Relaxed structures: Pnma MoO3(100) on I4/mmm Ba2ZrS4(110)

4 cells of MoO3(100) on 1 of Ba2ZrS4(110), with [010] along [1-10]; the film is strained by +1.0% and −4.9% in the plane and +4.0% along its normal. The learned potential PET-MAD placed the film on the substrate, for up to three pairs of terminations. DFT then relaxed up to 6 Å on each side of the interface, with the rest of the substrate held and the rest of the film rigid, and the same atoms of each slab alone.

The interface (14 Ba, 24 Mo, 72 O, 28 S and 7 Zr atoms), relaxed in r2SCAN+rVV10:
145
Lattice="7.0123 0 0 -3.5062 7.8818 0 0 0 60.48" pbc="T T F"
S 4.852 0.002 7.445
Zr 3.24 7.876 8.888
S 0.225 2.466 8.999
S 3.738 5.41 8.985
Ba 3.608 2.323 9.203
Ba 0.101 5.553 9.207
S 1.92 -0.001 10.52
S 1.935 7.87 10.89
Zr -0.05 7.878 12.422
Ba 0.066 2.213 12.499
S 3.533 2.592 12.475
S 0.017 5.284 12.483
Ba 3.579 5.662 12.505
S 1.753 0 14.207
S 5.259 0 14.207
Zr 0 0 15.96
Ba 3.506 2.236 15.96
S 0 2.579 15.96
S 3.506 5.303 15.96
Ba 0 5.645 15.96
S 1.753 0 17.713
S 5.259 0 17.713
Zr 3.506 0 19.466
Ba 0 2.236 19.466
S 3.506 2.579 19.466
S 0 5.303 19.466
Ba 3.506 5.645 19.466
S 1.753 0 21.219
S 5.259 0 21.219
Zr 0 0 22.972
Ba 3.506 2.236 22.972
S 0 2.579 22.972
S 3.506 5.303 22.972
Ba 0 5.645 22.972
S 1.753 0 24.725
S 5.259 0 24.725
Ba 0.035 2.215 26.405
S 3.505 2.59 26.386
S -0.015 5.287 26.433
Ba 3.533 5.674 26.43
Zr -0.003 7.843 26.508
S 1.815 7.871 28.177
S -1.609 7.878 28.393
Ba 3.579 2.414 29.591
S 0.177 2.519 29.664
S 3.644 5.436 29.786
Ba -0.019 5.566 29.903
Zr 6.964 0.046 30.055
S 4.818 0.173 31.485
O 2.63 3.331 32.003
O 0.38 0.022 32.092
O -0.892 3.999 32.225
O -0.923 7.022 32.413
Mo 2.695 7.844 33.448
O 2.663 5.481 33.539
Mo 2.644 3.745 33.643
O 2.611 1.475 33.898
Mo -0.866 3.819 33.908
O 6.165 1.619 33.951
Mo -0.877 7.622 34.003
O 0.943 3.441 34.384
O 4.346 3.412 34.38
O -0.855 5.451 34.437
O 1.009 7.388 34.365
O -2.72 7.343 34.54
O -0.847 7.436 36.235
O -0.862 3.42 36.262
O 2.647 3.535 36.299
O 2.639 7.49 36.458
O 0.952 1.422 36.701
O 4.342 1.415 36.7
O 0.884 5.345 36.696
O 4.412 5.344 36.705
Mo 0.908 3.142 36.929
Mo 4.383 3.136 36.93
Mo -2.624 7.072 36.921
Mo 0.907 7.073 36.931
O 0.893 3.302 38.591
O 4.4 3.302 38.591
O -2.613 7.243 38.591
O 0.893 7.243 38.591
O 2.64 1.334 39.261
O 6.146 1.334 39.261
O -0.867 5.275 39.261
O 2.64 5.275 39.261
Mo 2.637 1.165 40.927
Mo 6.143 1.165 40.927
Mo -0.87 5.106 40.927
Mo 2.637 5.106 40.927
O -0.869 3.388 41.155
O 2.637 3.388 41.155
O -0.869 7.329 41.155
O 2.637 7.329 41.155
O 0.883 1.531 41.55
O 4.389 1.531 41.55
O 0.883 5.472 41.55
O 4.389 5.472 41.55
O 2.644 1.45 43.38
O 6.15 1.45 43.38
O -0.862 5.391 43.38
O 2.644 5.391 43.38
O 0.89 3.531 43.784
O 4.396 3.531 43.784
O -2.616 7.472 43.784
O 0.89 7.472 43.784
Mo 0.891 1.814 44.003
Mo 4.397 1.814 44.003
Mo 0.891 5.755 44.003
Mo 4.397 5.755 44.003
O 0.892 1.642 45.67
O 4.398 1.642 45.67
O 0.892 5.583 45.67
O 4.398 5.583 45.67
O -0.855 3.604 46.335
O 2.651 3.604 46.335
O -0.855 7.545 46.335
O 2.651 7.545 46.335
Mo -0.857 3.761 48
Mo 2.649 3.761 48
Mo -0.857 7.702 48
Mo 2.649 7.702 48
O 2.645 1.539 48.237
O 6.151 1.539 48.237
O -0.861 5.48 48.237
O 2.645 5.48 48.237
O 0.895 3.402 48.63
O 4.401 3.402 48.63
O -2.612 7.343 48.63
O 0.894 7.343 48.63
O -0.857 3.48 50.539
O 2.649 3.48 50.539
O -0.857 7.421 50.539
O 2.649 7.421 50.539
O 0.898 1.4 50.953
O 4.404 1.4 50.953
O 0.898 5.341 50.953
O 4.404 5.341 50.953
Mo 0.895 3.129 51.174
Mo 4.401 3.129 51.174
Mo -2.611 7.07 51.174
Mo 0.895 7.07 51.174
O 0.895 3.304 52.83
O 4.401 3.304 52.83
O -2.611 7.245 52.83
O 0.895 7.245 52.83

The strained slab of Pnma MoO3(100) alone (24 Mo and 72 O atoms), relaxed in r2SCAN+rVV10:
96
Lattice="7.0123 0 0 -3.5062 7.8818 0 0 0 34.56" pbc="T T F"
O -0.852 3.565 6.987
O 2.654 3.567 6.987
O -0.852 7.507 6.987
O 2.654 7.507 6.987
Mo -0.852 3.742 8.645
Mo 2.654 3.742 8.645
Mo -0.852 7.683 8.645
Mo 2.654 7.683 8.645
O 2.653 1.531 8.863
O 6.16 1.531 8.862
O -0.852 5.472 8.863
O 2.653 5.472 8.862
O 0.901 3.383 9.276
O 4.408 3.382 9.276
O -2.605 7.324 9.276
O 0.901 7.323 9.275
O -0.859 3.473 11.121
O 2.647 3.473 11.121
O -0.859 7.414 11.121
O 2.647 7.414 11.121
O 0.894 1.383 11.522
O 4.4 1.383 11.522
O 0.894 5.324 11.522
O 4.401 5.324 11.522
Mo 0.894 3.108 11.747
Mo 4.4 3.108 11.747
Mo -2.612 7.049 11.747
Mo 0.894 7.049 11.747
O 0.895 3.281 13.408
O 4.402 3.281 13.408
O -2.611 7.221 13.408
O 0.896 7.221 13.408
O 2.642 1.313 14.079
O 6.148 1.313 14.079
O -0.864 5.254 14.079
O 2.642 5.254 14.079
Mo 2.639 1.144 15.745
Mo 6.145 1.144 15.745
Mo -0.867 5.085 15.745
Mo 2.639 5.085 15.745
O -0.867 3.367 15.973
O 2.639 3.367 15.973
O -0.867 7.308 15.973
O 2.639 7.308 15.973
O 0.885 1.51 16.367
O 4.392 1.51 16.367
O 0.885 5.451 16.367
O 4.392 5.451 16.367
O 2.646 1.429 18.198
O 6.152 1.429 18.198
O -0.86 5.37 18.198
O 2.646 5.37 18.198
O 0.892 3.51 18.601
O 4.398 3.51 18.601
O -2.614 7.451 18.601
O 0.892 7.451 18.601
Mo 0.893 1.793 18.821
Mo 4.4 1.793 18.821
Mo 0.894 5.734 18.821
Mo 4.4 5.734 18.821
O 0.894 1.621 20.487
O 4.4 1.621 20.487
O 0.894 5.562 20.487
O 4.4 5.562 20.487
O -0.853 3.583 21.152
O 2.654 3.583 21.152
O -0.853 7.524 21.152
O 2.654 7.524 21.152
Mo -0.855 3.74 22.817
Mo 2.651 3.74 22.817
Mo -0.855 7.681 22.817
Mo 2.651 7.681 22.817
O 2.647 1.518 23.055
O 6.153 1.518 23.055
O -0.859 5.459 23.055
O 2.647 5.459 23.055
O 0.897 3.38 23.447
O 4.403 3.38 23.447
O -2.61 7.321 23.447
O 0.897 7.321 23.447
O -0.855 3.459 25.356
O 2.651 3.459 25.356
O -0.855 7.4 25.356
O 2.651 7.4 25.356
O 0.9 1.379 25.77
O 4.406 1.379 25.77
O 0.9 5.32 25.77
O 4.406 5.32 25.77
Mo 0.897 3.107 25.991
Mo 4.404 3.107 25.991
Mo -2.609 7.048 25.991
Mo 0.897 7.048 25.991
O 0.897 3.283 27.648
O 4.403 3.283 27.648
O -2.609 7.224 27.648
O 0.897 7.224 27.648
